Relaxed structures: Fm-3m KF(100) on P-4m2 HgCdTe2(100) [zincblende (110)]

9 cells of KF(100) on 4 of HgCdTe2(100), with [01-2] along [021]; the film is strained by +1.1% and −4.6% in the plane and +0.8% along its normal. The learned potential PET-MAD placed the film on the substrate, for up to three pairs of terminations. DFT then relaxed up to 6 Å on each side of the interface, with the rest of the substrate held and the rest of the film rigid, and the same atoms of each slab alone.

The interface (20 Cd, 63 F, 20 Hg, 63 K and 40 Te atoms), relaxed in r2SCAN+rVV10:
206
Lattice="9.2178 6.5552 0 -9.2178 6.5552 0 0 0 53.76" pbc="T T F"
Te -2.307 4.779 6.831
Te 2.302 4.779 6.831
Te -2.307 11.334 6.831
Te 2.302 11.334 6.831
Hg -4.61 6.106 7.63
Hg -0.001 6.106 7.63
Hg 4.608 6.106 7.63
Hg -0.001 12.661 7.63
Cd -2.302 3.359 9.271
Cd 2.307 3.359 9.271
Cd -2.302 9.914 9.271
Cd 2.307 9.914 9.271
Te 0.002 1.704 9.373
Te -4.607 8.259 9.373
Te 0.002 8.259 9.373
Te 4.611 8.259 9.373
Hg 0 0 11.653
Te -2.304 4.909 11.653
Te 2.304 4.909 11.653
Hg -4.609 6.555 11.653
Hg 0 6.555 11.653
Hg 4.609 6.555 11.653
Te -2.304 11.464 11.653
Te 2.304 11.464 11.653
Te 0 1.646 13.958
Cd -2.304 3.278 13.958
Cd 2.304 3.278 13.958
Te -4.609 8.201 13.958
Te 0 8.201 13.958
Te 4.609 8.201 13.958
Cd -2.304 9.833 13.958
Cd 2.304 9.833 13.958
Hg 0 0 16.262
Te -2.304 4.909 16.262
Te 2.304 4.909 16.262
Hg -4.609 6.555 16.262
Hg 0 6.555 16.262
Hg 4.609 6.555 16.262
Te -2.304 11.464 16.262
Te 2.304 11.464 16.262
Te 0 1.646 18.567
Cd -2.304 3.278 18.567
Cd 2.304 3.278 18.567
Te -4.609 8.201 18.567
Te 0 8.201 18.567
Te 4.609 8.201 18.567
Cd -2.304 9.833 18.567
Cd 2.304 9.833 18.567
Hg 0 0 20.871
Te -2.304 4.909 20.871
Te 2.304 4.909 20.871
Hg -4.609 6.555 20.871
Hg 0 6.555 20.871
Hg 4.609 6.555 20.871
Te -2.304 11.464 20.871
Te 2.304 11.464 20.871
Te 0 1.646 23.176
Cd -2.304 3.278 23.176
Cd 2.304 3.278 23.176
Te -4.609 8.201 23.176
Te 0 8.201 23.176
Te 4.609 8.201 23.176
Cd -2.304 9.833 23.176
Cd 2.304 9.833 23.176
Te -6.862 5.045 25.38
Te -2.317 5.007 25.419
Hg 4.532 6.487 25.452
Hg 0.032 6.636 25.546
Hg 9.158 6.56 25.467
Te -2.335 11.435 25.509
Te 2.251 4.822 25.583
Hg -4.576 6.812 25.607
Cd -2.273 2.809 27.073
Cd 2.363 9.447 27.073
Cd 2.25 2.991 27.771
Te 4.627 8.049 27.821
Cd -2.259 9.758 27.764
Te -0.058 1.374 27.91
Te 0.076 8.142 27.9
Te -4.542 8.079 28.037
F -2.18 10.68 29.841
F 2.039 3.61 29.969
K 1.43 6.202 30.717
K 6.554 6.896 30.711
K 0.402 11.212 30.745
K 4.531 3.954 30.788
K -3.71 5.419 30.836
K -0.595 3.202 30.923
K -6.755 7.516 30.892
F -3.133 2.867 31.017
F -6.277 5.005 30.972
F -1.11 5.707 31.044
K -1.64 8.208 30.983
K 3.491 9.017 31.02
F 4.002 6.423 31.107
F 0.905 8.719 31.149
F -0.109 0.621 31.189
F -4.205 8.02 31.235
K -3.15 2.818 33.595
F -0.56 3.205 33.606
F 4.506 3.926 33.553
K -6.285 5.018 33.578
F -3.708 5.36 33.605
K -1.145 5.746 33.609
F 1.429 6.061 33.559
K 3.986 6.488 33.629
F 6.547 6.786 33.56
F -6.785 7.603 33.601
F -1.653 8.325 33.633
F 0.348 11.182 33.57
K -0.123 0.629 33.671
K 1.967 3.569 33.66
K -4.217 7.901 33.699
K 0.93 8.637 33.655
F 3.494 9.036 33.664
K -2.172 10.836 33.666
F -0.108 0.638 36.282
F -3.181 2.823 36.282
K -0.62 3.188 36.282
F 1.94 3.552 36.282
K 4.501 3.916 36.282
F -6.253 5.008 36.282
K -3.693 5.373 36.282
F -1.132 5.737 36.282
K 1.428 6.101 36.282
F 3.989 6.465 36.282
K 6.549 6.829 36.282
K -6.765 7.558 36.282
F -4.205 7.922 36.282
K -1.644 8.286 36.282
F 0.916 8.65 36.282
K 3.477 9.014 36.282
F -2.156 10.835 36.282
K 0.404 11.199 36.282
K -0.108 0.638 38.941
K -3.181 2.823 38.941
F -0.62 3.188 38.941
K 1.94 3.552 38.941
F 4.501 3.916 38.941
K -6.253 5.008 38.941
F -3.693 5.373 38.941
K -1.132 5.737 38.941
F 1.428 6.101 38.941
K 3.989 6.465 38.941
F 6.549 6.829 38.941
F -6.765 7.558 38.941
K -4.205 7.922 38.941
F -1.644 8.286 38.941
K 0.916 8.65 38.941
F 3.477 9.014 38.941
K -2.156 10.835 38.941
F 0.404 11.199 38.941
F -0.108 0.638 41.6
F -3.181 2.823 41.6
K -0.62 3.188 41.6
F 1.94 3.552 41.6
K 4.501 3.916 41.6
F -6.253 5.008 41.6
K -3.693 5.373 41.6
F -1.132 5.737 41.6
K 1.428 6.101 41.6
F 3.989 6.465 41.6
K 6.549 6.829 41.6
K -6.765 7.558 41.6
F -4.205 7.922 41.6
K -1.644 8.286 41.6
F 0.916 8.65 41.6
K 3.477 9.014 41.6
F -2.156 10.835 41.6
K 0.404 11.199 41.6
K -0.099 0.645 44.261
K -3.171 2.83 44.261
F -0.615 3.193 44.27
K 1.95 3.559 44.261
F 4.506 3.922 44.27
K -6.244 5.015 44.261
F -3.687 5.378 44.27
K -1.123 5.744 44.261
F 1.434 6.107 44.27
K 3.998 6.472 44.261
F 6.555 6.835 44.27
F -6.76 7.564 44.27
K -4.196 7.929 44.261
F -1.639 8.292 44.27
K 0.925 8.657 44.261
F 3.482 9.02 44.27
K -2.147 10.842 44.261
F 0.409 11.205 44.27
F -0.109 0.636 46.899
F -3.182 2.821 46.899
K -0.62 3.186 46.923
F 1.94 3.55 46.899
K 4.501 3.914 46.923
F -6.254 5.006 46.899
K -3.693 5.371 46.923
F -1.133 5.735 46.899
K 1.428 6.099 46.923
F 3.988 6.463 46.899
K 6.549 6.828 46.923
K -6.766 7.556 46.923
F -4.206 7.92 46.899
K -1.645 8.284 46.923
F 0.915 8.648 46.899
K 3.476 9.013 46.923
F -2.157 10.833 46.899
K 0.404 11.198 46.923

The strained slab of Fm-3m KF(100) alone (63 F and 63 K atoms), relaxed in r2SCAN+rVV10:
126
Lattice="9.2178 6.5552 0 -9.2178 6.5552 0 0 0 30.24" pbc="T T F"
K -0.619 3.184 7.138
K 4.502 3.912 7.138
K -3.692 5.369 7.138
K 1.429 6.097 7.138
K 6.55 6.825 7.138
K -6.764 7.554 7.138
K -1.643 8.282 7.138
K 3.478 9.011 7.138
K 0.405 11.196 7.138
F -0.107 0.634 7.155
F -3.18 2.82 7.155
F 1.941 3.548 7.155
F -6.253 5.005 7.155
F -1.131 5.733 7.155
F 3.99 6.461 7.155
F -4.204 7.918 7.155
F 0.917 8.646 7.155
F -2.156 10.832 7.155
K -0.107 0.635 9.802
K -3.179 2.82 9.802
F -0.619 3.184 9.796
K 1.942 3.548 9.802
F 4.501 3.913 9.796
K -6.252 5.005 9.802
F -3.692 5.37 9.796
K -1.131 5.733 9.802
F 1.429 6.098 9.796
K 3.99 6.462 9.802
F 6.55 6.826 9.796
F -6.765 7.555 9.796
K -4.204 7.918 9.802
F -1.644 8.283 9.796
K 0.917 8.647 9.802
F 3.477 9.011 9.796
K -2.155 10.832 9.802
F 0.405 11.196 9.796
F -0.107 0.635 12.46
F -3.179 2.82 12.46
K -0.619 3.184 12.46
F 1.942 3.548 12.46
K 4.502 3.912 12.46
F -6.252 5.005 12.46
K -3.691 5.369 12.46
F -1.131 5.733 12.46
K 1.43 6.097 12.46
F 3.99 6.462 12.46
K 6.551 6.826 12.46
K -6.764 7.554 12.46
F -4.204 7.918 12.46
K -1.643 8.282 12.46
F 0.917 8.647 12.46
K 3.478 9.011 12.46
F -2.155 10.832 12.46
K 0.405 11.196 12.46
K -0.107 0.635 15.12
K -3.179 2.82 15.12
F -0.619 3.184 15.12
K 1.942 3.548 15.12
F 4.502 3.912 15.12
K -6.252 5.005 15.12
F -3.691 5.369 15.12
K -1.131 5.733 15.12
F 1.43 6.097 15.12
K 3.99 6.462 15.12
F 6.551 6.826 15.12
F -6.764 7.554 15.12
K -4.204 7.918 15.12
F -1.643 8.282 15.12
K 0.917 8.647 15.12
F 3.478 9.011 15.12
K -2.155 10.832 15.12
F 0.405 11.196 15.12
F -0.107 0.635 17.779
F -3.179 2.82 17.779
K -0.619 3.184 17.779
F 1.942 3.548 17.779
K 4.502 3.912 17.779
F -6.252 5.005 17.779
K -3.691 5.369 17.779
F -1.131 5.733 17.779
K 1.43 6.097 17.779
F 3.99 6.462 17.779
K 6.551 6.826 17.779
K -6.764 7.554 17.779
F -4.204 7.918 17.779
K -1.643 8.282 17.779
F 0.917 8.647 17.779
K 3.478 9.011 17.779
F -2.155 10.832 17.779
K 0.405 11.196 17.779
K -0.098 0.642 20.439
K -3.17 2.827 20.439
F -0.614 3.19 20.449
K 1.951 3.555 20.439
F 4.508 3.918 20.449
K -6.243 5.012 20.439
F -3.686 5.375 20.449
K -1.122 5.74 20.439
F 1.435 6.103 20.449
K 3.999 6.468 20.439
F 6.556 6.832 20.449
F -6.759 7.56 20.449
K -4.194 7.925 20.439
F -1.638 8.288 20.449
K 0.927 8.654 20.439
F 3.483 9.017 20.449
K -2.146 10.839 20.439
F 0.411 11.202 20.449
F -0.108 0.633 23.078
F -3.18 2.818 23.078
K -0.619 3.182 23.102
F 1.941 3.546 23.078
K 4.502 3.911 23.102
F -6.253 5.003 23.078
K -3.692 5.367 23.102
F -1.132 5.731 23.078
K 1.429 6.096 23.102
F 3.989 6.46 23.078
K 6.55 6.824 23.102
K -6.764 7.553 23.102
F -4.204 7.916 23.078
K -1.643 8.281 23.102
F 0.917 8.645 23.078
K 3.478 9.009 23.102
F -2.156 10.83 23.078
K 0.405 11.194 23.102

The interface (20 Cd, 63 F, 20 Hg, 63 K and 40 Te atoms), relaxed in r2SCAN+rVV10:
206
Lattice="9.2178 6.5552 0 -9.2178 6.5552 0 0 0 53.76" pbc="T T F"
Te 0.003 1.51 6.712
Te -4.606 8.066 6.712
Te 0.003 8.066 6.712
Te 4.612 8.066 6.712
Cd -2.301 2.846 7.533
Cd 2.307 2.846 7.533
Cd -2.302 9.401 7.533
Cd 2.307 9.401 7.533
Hg 0.003 0.12 9.136
Hg -4.606 6.675 9.136
Hg 0.003 6.675 9.136
Hg 4.612 6.675 9.136
Te -6.912 4.975 9.304
Te -2.304 4.975 9.304
Te 2.305 4.975 9.304
Te 6.914 4.975 9.304
Te 0 1.646 11.558
Cd -2.304 3.278 11.558
Cd 2.304 3.278 11.558
Te -4.609 8.201 11.558
Te 0 8.201 11.558
Te 4.609 8.201 11.558
Cd -2.304 9.833 11.558
Cd 2.304 9.833 11.558
Hg 0 0 13.862
Te -2.304 4.909 13.862
Te 2.304 4.909 13.862
Hg -4.609 6.555 13.862
Hg 0 6.555 13.862
Hg 4.609 6.555 13.862
Te -2.304 11.464 13.862
Te 2.304 11.464 13.862
Te 0 1.646 16.167
Cd -2.304 3.278 16.167
Cd 2.304 3.278 16.167
Te -4.609 8.201 16.167
Te 0 8.201 16.167
Te 4.609 8.201 16.167
Cd -2.304 9.833 16.167
Cd 2.304 9.833 16.167
Hg 0 0 18.471
Te -2.304 4.909 18.471
Te 2.304 4.909 18.471
Hg -4.609 6.555 18.471
Hg 0 6.555 18.471
Hg 4.609 6.555 18.471
Te -2.304 11.464 18.471
Te 2.304 11.464 18.471
Te 0 1.646 20.776
Cd -2.304 3.278 20.776
Cd 2.304 3.278 20.776
Te -4.609 8.201 20.776
Te 0 8.201 20.776
Te 4.609 8.201 20.776
Cd -2.304 9.833 20.776
Cd 2.304 9.833 20.776
Hg 0 0 23.08
Te -2.304 4.909 23.08
Te 2.304 4.909 23.08
Hg -4.609 6.555 23.08
Hg 0 6.555 23.08
Hg 4.609 6.555 23.08
Te -2.304 11.464 23.08
Te 2.304 11.464 23.08
Te -0.01 1.711 25.344
Te -0.023 8.256 25.347
Te 4.605 8.282 25.33
Te -4.636 8.248 25.355
Cd -2.303 3.387 25.489
Cd 2.289 3.379 25.49
Cd -2.336 9.905 25.47
Cd 2.283 9.913 25.469
Hg -4.669 6.09 27.11
Hg -0.056 6.118 27.115
Hg 4.565 6.144 27.085
Hg -0.055 12.663 27.09
Te -2.345 4.787 27.916
Te 2.278 4.82 27.892
Te 2.252 11.327 27.888
Te -2.353 11.352 27.869
K -1.983 2.283 31.033
F -5.548 7.003 31.024
K -2.994 7.389 31.045
F -0.433 7.724 31.009
K 2.119 8.116 31.025
F 4.679 8.458 31.037
F 0.576 2.636 31.077
K 3.139 3 31.068
K -5.05 4.452 31.105
K 0.073 5.178 31.105
F 2.635 5.572 31.139
K 5.196 5.915 31.111
F 7.765 6.289 31.077
K -8.114 6.652 31.088
F -3.527 9.924 31.125
K -0.957 10.28 31.101
F -2.497 4.842 31.179
F 1.592 10.656 31.168
F -1.991 2.271 33.694
K 0.568 2.64 33.729
F 3.128 2.997 33.709
F -5.061 4.461 33.726
F 0.067 5.191 33.726
F 5.193 5.921 33.727
K 7.753 6.284 33.732
F -8.12 6.651 33.715
K -5.56 7.011 33.716
F -3.003 7.379 33.699
K -0.444 7.736 33.71
F 2.111 8.102 33.693
K 4.669 8.467 33.715
K -3.529 9.922 33.748
F -0.968 10.283 33.723
K -2.497 4.825 33.765
K 2.628 5.555 33.751
K 1.596 10.65 33.763
K -1.986 2.275 36.383
F 0.574 2.639 36.383
K 3.135 3.004 36.383
K -5.059 4.46 36.383
F -2.498 4.824 36.383
K 0.062 5.189 36.383
F 2.623 5.553 36.383
K 5.183 5.917 36.383
F 7.744 6.281 36.383
K -8.132 6.645 36.383
F -5.571 7.01 36.383
K -3.01 7.374 36.383
F -0.45 7.738 36.383
K 2.111 8.102 36.383
F 4.671 8.466 36.383
F -3.523 9.923 36.383
K -0.962 10.287 36.383
F 1.598 10.651 36.383
F -1.986 2.275 39.043
K 0.574 2.639 39.043
F 3.135 3.004 39.043
F -5.059 4.46 39.043
K -2.498 4.824 39.043
F 0.062 5.189 39.043
K 2.623 5.553 39.043
F 5.183 5.917 39.043
K 7.744 6.281 39.043
F -8.132 6.645 39.043
K -5.571 7.01 39.043
F -3.01 7.374 39.043
K -0.45 7.738 39.043
F 2.111 8.102 39.043
K 4.671 8.466 39.043
K -3.523 9.923 39.043
F -0.962 10.287 39.043
K 1.598 10.651 39.043
K -1.986 2.275 41.702
F 0.574 2.639 41.702
K 3.135 3.004 41.702
K -5.059 4.46 41.702
F -2.498 4.824 41.702
K 0.062 5.189 41.702
F 2.623 5.553 41.702
K 5.183 5.917 41.702
F 7.744 6.281 41.702
K -8.132 6.645 41.702
F -5.571 7.01 41.702
K -3.01 7.374 41.702
F -0.45 7.738 41.702
K 2.111 8.102 41.702
F 4.671 8.466 41.702
F -3.523 9.923 41.702
K -0.962 10.287 41.702
F 1.598 10.651 41.702
F -1.981 2.281 44.372
K 0.583 2.646 44.363
F 3.14 3.009 44.372
F -5.053 4.466 44.372
K -2.489 4.831 44.363
F 0.068 5.194 44.372
K 2.632 5.56 44.363
F 5.189 5.923 44.372
K 7.753 6.288 44.363
F -8.126 6.651 44.372
K -5.562 7.016 44.363
F -3.005 7.38 44.372
K -0.441 7.745 44.363
F 2.116 8.108 44.372
K 4.68 8.473 44.363
K -3.513 9.93 44.363
F -0.957 10.293 44.372
K 1.608 10.658 44.363
K -1.987 2.274 47.025
F 0.573 2.638 47.001
K 3.134 3.002 47.025
K -5.059 4.459 47.025
F -2.499 4.822 47.001
K 0.062 5.187 47.025
F 2.622 5.551 47.001
K 5.183 5.915 47.025
F 7.743 6.279 47.001
K -8.132 6.644 47.025
F -5.572 7.008 47.001
K -3.011 7.372 47.025
F -0.451 7.736 47.001
K 2.11 8.101 47.025
F 4.67 8.464 47.001
F -3.523 9.921 47.001
K -0.962 10.286 47.025
F 1.598 10.649 47.001
